Relaxed structures: Pnnm PtGe2(101) on P63/mmc Er(0001)

3 cells of PtGe2(101) on 10 of Er(0001), with [10-1] along [1-100]; the film is strained by −4.3% and −4.4% in the plane and +4.6% along its normal. The learned potential PET-MAD placed the film on the substrate, for up to three pairs of terminations. DFT then relaxed up to 6 Å on each side of the interface, with the rest of the substrate held and the rest of the film rigid, and the same atoms of each slab alone.

The interface (50 Er, 60 Ge and 30 Pt atoms), relaxed in r2SCAN+rVV10:
140
Lattice="0 6.1808 0 -17.8424 0 0 0 0 40.32" pbc="T T F"
Er -16.058 1.017 7.259
Er -12.489 1.017 7.259
Er -8.921 1.017 7.259
Er -5.352 1.017 7.259
Er -1.784 1.017 7.259
Er -14.273 4.107 7.259
Er -10.705 4.107 7.259
Er -7.136 4.107 7.259
Er -3.568 4.107 7.259
Er 0 4.107 7.259
Er -14.273 2.058 10.032
Er -10.705 2.058 10.032
Er -7.136 2.058 10.032
Er -3.568 2.058 10.032
Er 0.001 2.058 10.032
Er -16.058 5.148 10.032
Er -12.489 5.148 10.032
Er -8.921 5.148 10.032
Er -5.352 5.148 10.032
Er -1.784 5.148 10.032
Er -16.058 1.03 12.92
Er -12.49 1.03 12.92
Er -8.921 1.03 12.92
Er -5.353 1.03 12.92
Er -1.784 1.03 12.92
Er -14.274 4.12 12.92
Er -10.705 4.12 12.92
Er -7.137 4.12 12.92
Er -3.568 4.12 12.92
Er 0 4.12 12.92
Er -16.116 5.036 15.538
Er -14.216 2.029 15.552
Er -7.105 1.972 15.578
Er -8.993 5.141 15.579
Er -0.052 2.094 15.722
Er -5.316 5.187 15.725
Er -3.608 2.081 15.837
Er -10.722 2.197 15.792
Er -1.748 5.176 15.838
Er -12.51 5.28 15.794
Er -15.985 0.81 18.106
Er -7.217 3.967 18.16
Er -14.429 3.914 18.294
Er -8.874 0.902 18.355
Er -1.721 0.971 18.818
Er -3.649 4.069 18.764
Er -5.585 0.961 18.941
Er -12.386 1.255 18.943
Er -10.872 4.336 18.91
Er -17.724 4.044 18.973
Ge -15.425 2.235 20.443
Ge -8.078 5.286 20.471
Ge -13.795 5.485 20.507
Ge -9.704 2.361 20.579
Ge -3.545 2.039 20.758
Pt -7.31 2.875 20.766
Ge -2.018 5.145 20.814
Pt -16.185 5.986 20.756
Pt -10.306 0.05 21.015
Pt -13.169 3.157 20.973
Pt -4.332 5.938 21.142
Pt -1.268 2.858 21.153
Ge -0.443 0.628 21.647
Ge -5.162 3.695 21.559
Ge -6.614 0.642 21.747
Ge -12.459 0.903 21.847
Ge -16.846 3.742 21.782
Ge -11.042 3.999 21.85
Ge -15.451 0.228 23.218
Ge -8.03 3.341 23.232
Ge -9.511 0.211 23.394
Ge -13.967 3.298 23.356
Ge -3.562 0.47 23.46
Ge -2.078 3.544 23.466
Pt -1.277 1.233 23.948
Pt -4.357 4.341 23.898
Pt -13.243 1.004 24.143
Pt -7.295 1.123 24.085
Pt -10.252 4.09 24.148
Pt -16.179 4.189 24.102
Ge -16.827 1.867 24.532
Ge -6.637 4.985 24.52
Ge -10.959 1.789 24.613
Ge -5.064 2.058 24.553
Ge -12.54 4.881 24.609
Ge -0.573 5.117 24.571
Ge -13.976 2.062 26.233
Ge -8.029 2.062 26.233
Ge -2.081 2.062 26.233
Ge -15.447 5.144 26.231
Ge -9.499 5.144 26.231
Ge -3.552 5.144 26.231
Pt -16.202 2.853 26.786
Pt -10.254 2.853 26.786
Pt -4.307 2.853 26.786
Pt -13.228 5.953 26.788
Pt -7.28 5.953 26.788
Pt -1.333 5.953 26.788
Ge -16.949 0.563 27.341
Ge -11.002 0.563 27.341
Ge -5.054 0.563 27.341
Ge -12.474 3.662 27.343
Ge -6.527 3.662 27.343
Ge -0.579 3.662 27.343
Ge -13.974 0.649 29.008
Ge -8.027 0.649 29.008
Ge -2.079 0.649 29.008
Ge -15.452 3.736 29.005
Ge -9.505 3.736 29.005
Ge -3.557 3.736 29.005
Pt -16.209 1.467 29.526
Pt -10.262 1.467 29.526
Pt -4.314 1.467 29.526
Pt -13.219 4.561 29.525
Pt -7.272 4.561 29.525
Pt -1.324 4.561 29.525
Ge -12.514 2.255 30.143
Ge -6.567 2.255 30.143
Ge -0.619 2.255 30.143
Ge -16.912 5.341 30.146
Ge -10.964 5.341 30.146
Ge -5.017 5.341 30.146
Ge -15.441 1.418 31.921
Ge -9.493 1.418 31.921
Ge -3.546 1.418 31.921
Ge -13.978 4.513 31.922
Ge -8.03 4.513 31.922
Ge -2.083 4.513 31.922
Pt -13.223 2.25 32.502
Pt -7.275 2.25 32.502
Pt -1.328 2.25 32.502
Pt -16.198 5.338 32.503
Pt -10.25 5.338 32.503
Pt -4.303 5.338 32.503
Ge -16.954 3.105 32.85
Ge -11.007 3.105 32.85
Ge -5.059 3.105 32.85
Ge -12.463 0.018 32.855
Ge -6.515 0.018 32.855
Ge -0.568 0.018 32.855

The strained slab of Pnnm PtGe2(101) alone (60 Ge and 30 Pt atoms), relaxed in r2SCAN+rVV10:
90
Lattice="0 6.1808 0 -17.8424 0 0 0 0 25.6" pbc="T T F"
Ge -15.428 2.503 6.614
Ge -9.48 2.504 6.615
Ge -3.533 2.503 6.612
Ge -14.037 5.595 6.616
Ge -8.089 5.595 6.616
Ge -2.142 5.594 6.613
Pt -16.243 0.285 7.054
Pt -10.294 0.286 7.054
Pt -4.347 0.285 7.053
Pt -13.225 3.376 7.054
Pt -7.276 3.376 7.054
Pt -1.329 3.376 7.053
Ge -12.527 1.078 7.694
Ge -6.579 1.078 7.694
Ge -0.633 1.077 7.694
Ge -16.939 4.167 7.692
Ge -10.991 4.167 7.692
Ge -5.043 4.167 7.692
Ge -15.502 0.27 9.397
Ge -9.554 0.27 9.397
Ge -3.607 0.27 9.397
Ge -13.964 3.362 9.398
Ge -8.017 3.362 9.398
Ge -2.069 3.362 9.397
Pt -13.251 1.072 10.096
Pt -7.303 1.072 10.096
Pt -1.356 1.072 10.096
Pt -16.216 4.161 10.095
Pt -10.269 4.161 10.095
Pt -4.321 4.161 10.095
Ge -16.945 1.879 10.574
Ge -10.998 1.879 10.574
Ge -5.05 1.879 10.574
Ge -12.521 4.971 10.575
Ge -6.574 4.971 10.575
Ge -0.626 4.971 10.575
Ge -13.995 2.047 12.243
Ge -8.048 2.047 12.243
Ge -2.101 2.047 12.243
Ge -15.466 5.128 12.241
Ge -9.519 5.128 12.241
Ge -3.571 5.128 12.241
Pt -16.221 2.838 12.796
Pt -10.274 2.838 12.796
Pt -4.326 2.838 12.796
Pt -13.247 5.938 12.798
Pt -7.299 5.938 12.798
Pt -1.352 5.938 12.798
Ge -16.969 0.547 13.351
Ge -11.021 0.547 13.351
Ge -5.074 0.547 13.351
Ge -12.493 3.647 13.354
Ge -6.546 3.647 13.354
Ge -0.599 3.647 13.354
Ge -13.993 0.634 15.018
Ge -8.046 0.634 15.018
Ge -2.099 0.634 15.018
Ge -15.471 3.72 15.015
Ge -9.524 3.72 15.015
Ge -3.576 3.72 15.015
Pt -16.229 1.451 15.536
Pt -10.281 1.451 15.536
Pt -4.334 1.451 15.536
Pt -13.239 4.546 15.535
Pt -7.291 4.546 15.535
Pt -1.344 4.546 15.535
Ge -12.533 2.24 16.154
Ge -6.586 2.24 16.154
Ge -0.638 2.24 16.154
Ge -16.931 5.326 16.157
Ge -10.984 5.326 16.157
Ge -5.036 5.326 16.157
Ge -15.46 1.403 17.931
Ge -9.513 1.403 17.931
Ge -3.565 1.403 17.931
Ge -13.997 4.497 17.932
Ge -8.05 4.497 17.932
Ge -2.102 4.497 17.932
Pt -13.242 2.235 18.513
Pt -7.295 2.235 18.513
Pt -1.347 2.235 18.513
Pt -16.217 5.322 18.514
Pt -10.27 5.322 18.514
Pt -4.322 5.322 18.514
Ge -12.482 0.003 18.865
Ge -6.535 0.003 18.865
Ge -0.587 0.003 18.865
Ge -16.974 3.09 18.86
Ge -11.026 3.09 18.86
Ge -5.079 3.09 18.86
